Relaxed crystal structures

SrRh2Ge4 (P4/mmm), relaxed in r2SCAN:
{"group": "P4/mmm", "cell": {"a": 4.216, "c": 8.085}, "sites": [["Sr", "1a", 0, 0, 0], ["Rh", "1b", 0, 0, 0.5], ["Rh", "1d", 0.5, 0.5, 0.5], ["Ge", "4i", 0, 0.5, 0.3065]]}

SrRh2Ge4 (Pnma), relaxed in r2SCAN:
{"group": "Pnma", "cell": {"a": 17.622, "b": 4.251, "c": 7.064}, "sites": [["Sr", "4c", 0.1184, 0.25, 0.0108], ["Rh", "4c", 0.2724, 0.75, 0.0551], ["Rh", "4c", 0.0294, 0.75, 0.3749], ["Ge", "4c", 0.1879, 0.75, 0.3411], ["Ge", "4c", 0.2016, 0.75, 0.7402], ["Ge", "4c", 0.0958, 0.25, 0.4824], ["Ge", "4c", 0.0366, 0.75, 0.7408]]}

SrRh2Ge4 (P63/mmc), relaxed in r2SCAN:
{"group": "P6_3/mmc", "cell": {"a": 4.19, "c": 17.647}, "sites": [["Sr", "2c", "1/3", "2/3", 0.25], ["Rh", "4f", "1/3", "2/3", 0.5962], ["Ge", "4e", 0, 0, 0.1346], ["Ge", "4f", "1/3", "2/3", 0.0464]]}

SrRh2Ge4 (Pm), relaxed in r2SCAN:
{"group": "Pm", "cell": {"a": 4.163, "b": 4.149, "c": 90.649, "beta": 90.08}, "sites": [["Ge", "1a", 0, 0, 0], ["Rh", "1a", 0.5004, 0, 0.0143], ["Rh", "1b", 0.0004, 0.5, 0.0146], ["Ge", "1b", 0.5009, 0.5, 0.0281], ["Sr", "1a", 0.0014, 0, 0.0443], ["Ge", "1b", 0.5019, 0.5, 0.0604], ["Rh", "1a", 0.5024, 0, 0.0745], ["Rh", "1b", 0.0024, 0.5, 0.0744], ["Ge", "1a", 0.0028, 0, 0.0886], ["Sr", "1b", 0.5034, 0.5, 0.1048], ["Ge", "1a", 0.0039, 0, 0.121], ["Rh", "1a", 0.5044, 0, 0.135], ["Rh", "1b", 0.0044, 0.5, 0.1351], ["Ge", "1b", 0.5049, 0.5, 0.1491], ["Sr", "1a", 0.0054, 0, 0.1654], ["Ge", "1b", 0.506, 0.5, 0.1816], ["Rh", "1a", 0.5065, 0, 0.1957], ["Rh", "1b", 0.0065, 0.5, 0.1956], ["Ge", "1a", 0.007, 0, 0.2098], ["Sr", "1b", 0.5075, 0.5, 0.226], ["Ge", "1a", 0.0081, 0, 0.2422], ["Rh", "1a", 0.5086, 0, 0.2563], ["Rh", "1b", 0.0086, 0.5, 0.2563], ["Ge", "1b", 0.5091, 0.5, 0.2704], ["Sr", "1a", 0.0097, 0, 0.2866], ["Ge", "1b", 0.5103, 0.5, 0.3028], ["Rh", "1a", 0.5107, 0, 0.3169], ["Rh", "1b", 0.0107, 0.5, 0.3169], ["Ge", "1a", 0.0112, 0, 0.331], ["Sr", "1b", 0.5118, 0.5, 0.3472], ["Ge", "1a", 0.0123, 0, 0.3634], ["Rh", "1a", 0.5128, 0, 0.3774], ["Rh", "1b", 0.0128, 0.5, 0.3775], ["Ge", "1b", 0.5133, 0.5, 0.3915], ["Sr", "1a", 0.0139, 0, 0.4078], ["Ge", "1b", 0.5145, 0.5, 0.424], ["Rh", "1a", 0.5149, 0, 0.4381], ["Rh", "1b", 0.0149, 0.5, 0.438], ["Ge", "1a", 0.0154, 0, 0.4521], ["Sr", "1b", 0.5159, 0.5, 0.4683], ["Ge", "1a", 0.0165, 0, 0.4845], ["Rh", "1a", 0.5169, 0, 0.4986], ["Rh", "1b", 0.0169, 0.5, 0.4987], ["Ge", "1b", 0.5174, 0.5, 0.5127], ["Sr", "1a", 0.0181, 0, 0.5289], ["Ge", "1b", 0.5186, 0.5, 0.5451], ["Rh", "1a", 0.5193, 0, 0.5592], ["Rh", "1b", 0.0191, 0.5, 0.5591], ["Ge", "1a", 0.0198, 0, 0.5733], ["Sr", "1b", 0.5194, 0.5, 0.5895], ["Ge", "1a", 0.0196, 0, 0.6057], ["Rh", "1a", 0.5199, 0, 0.6198], ["Rh", "1b", 0.0177, 0.5, 0.6196], ["Ge", "1b", 0.5172, 0.5, 0.6339], ["Sr", "1a", 0.0361, 0, 0.6494], ["Ge", "1b", 0.5927, 0.5, 0.6643], ["Ge", "1a", 0.4841, 0, 0.6793], ["Ge", "1a", 0.9815, 0, 0.6946], ["Ge", "1b", 0.9919, 0.5, 0.7098], ["Ge", "1b", 0.4925, 0.5, 0.7251], ["Ge", "1a", 0.4916, 0, 0.7403], ["Ge", "1a", 0.9921, 0, 0.7556], ["Ge", "1b", 0.9928, 0.5, 0.7709], ["Ge", "1b", 0.4932, 0.5, 0.7861], ["Ge", "1a", 0.4938, 0, 0.8014], ["Ge", "1a", 0.9942, 0, 0.8166], ["Ge", "1b", 0.9947, 0.5, 0.8319], ["Ge", "1b", 0.4952, 0.5, 0.8471], ["Ge", "1a", 0.4957, 0, 0.8624], ["Ge", "1a", 0.9962, 0, 0.8777], ["Ge", "1b", 0.9967, 0.5, 0.8929], ["Ge", "1b", 0.4971, 0.5, 0.9082], ["Ge", "1a", 0.4976, 0, 0.9235], ["Ge", "1a", 0.9981, 0, 0.9387], ["Ge", "1b", 0.9986, 0.5, 0.954], ["Ge", "1b", 0.4991, 0.5, 0.9693], ["Ge", "1a", 0.4995, 0, 0.9843]]}

SrRh2Ge4 (C2/m), relaxed in r2SCAN:
{"group": "C2/m", "cell": {"a": 10.823, "b": 4.113, "c": 7.887, "beta": 127}, "sites": [["Sr", "2a", 0, 0, 0], ["Rh", "4i", 0.2694, 0.5, 0.1313], ["Ge", "4i", 0.0844, 0.5, 0.7175], ["Ge", "4i", 0.2188, 0.5, 0.3906]]}

SrPd2Ge4 (C2/m), relaxed in r2SCAN:
{"group": "C2/m", "cell": {"a": 11.106, "b": 4.125, "c": 7.916, "beta": 127.95}, "sites": [["Sr", "2a", 0, 0, 0], ["Pd", "4i", 0.2705, 0.5, 0.1335], ["Ge", "4i", 0.0723, 0.5, 0.7048], ["Ge", "4i", 0.2093, 0.5, 0.3867]]}

SrRh2Ge4 (P21/c), relaxed in r2SCAN:
{"group": "P2_1/c", "cell": {"a": 6.748, "b": 12.172, "c": 6.556, "beta": 103.89}, "sites": [["Sr", "4e", 0.05, 0.1175, 0.2721], ["Rh", "4e", 0.2723, 0.1094, 0.8173], ["Rh", "4e", 0.3395, 0.7499, 0.0802], ["Ge", "4e", 0.1049, 0.6444, 0.7832], ["Ge", "4e", 0.3488, 0.545, 0.5814], ["Ge", "4e", 0.3692, 0.5414, 0.0878], ["Ge", "4e", 0.3906, 0.244, 0.1029]]}
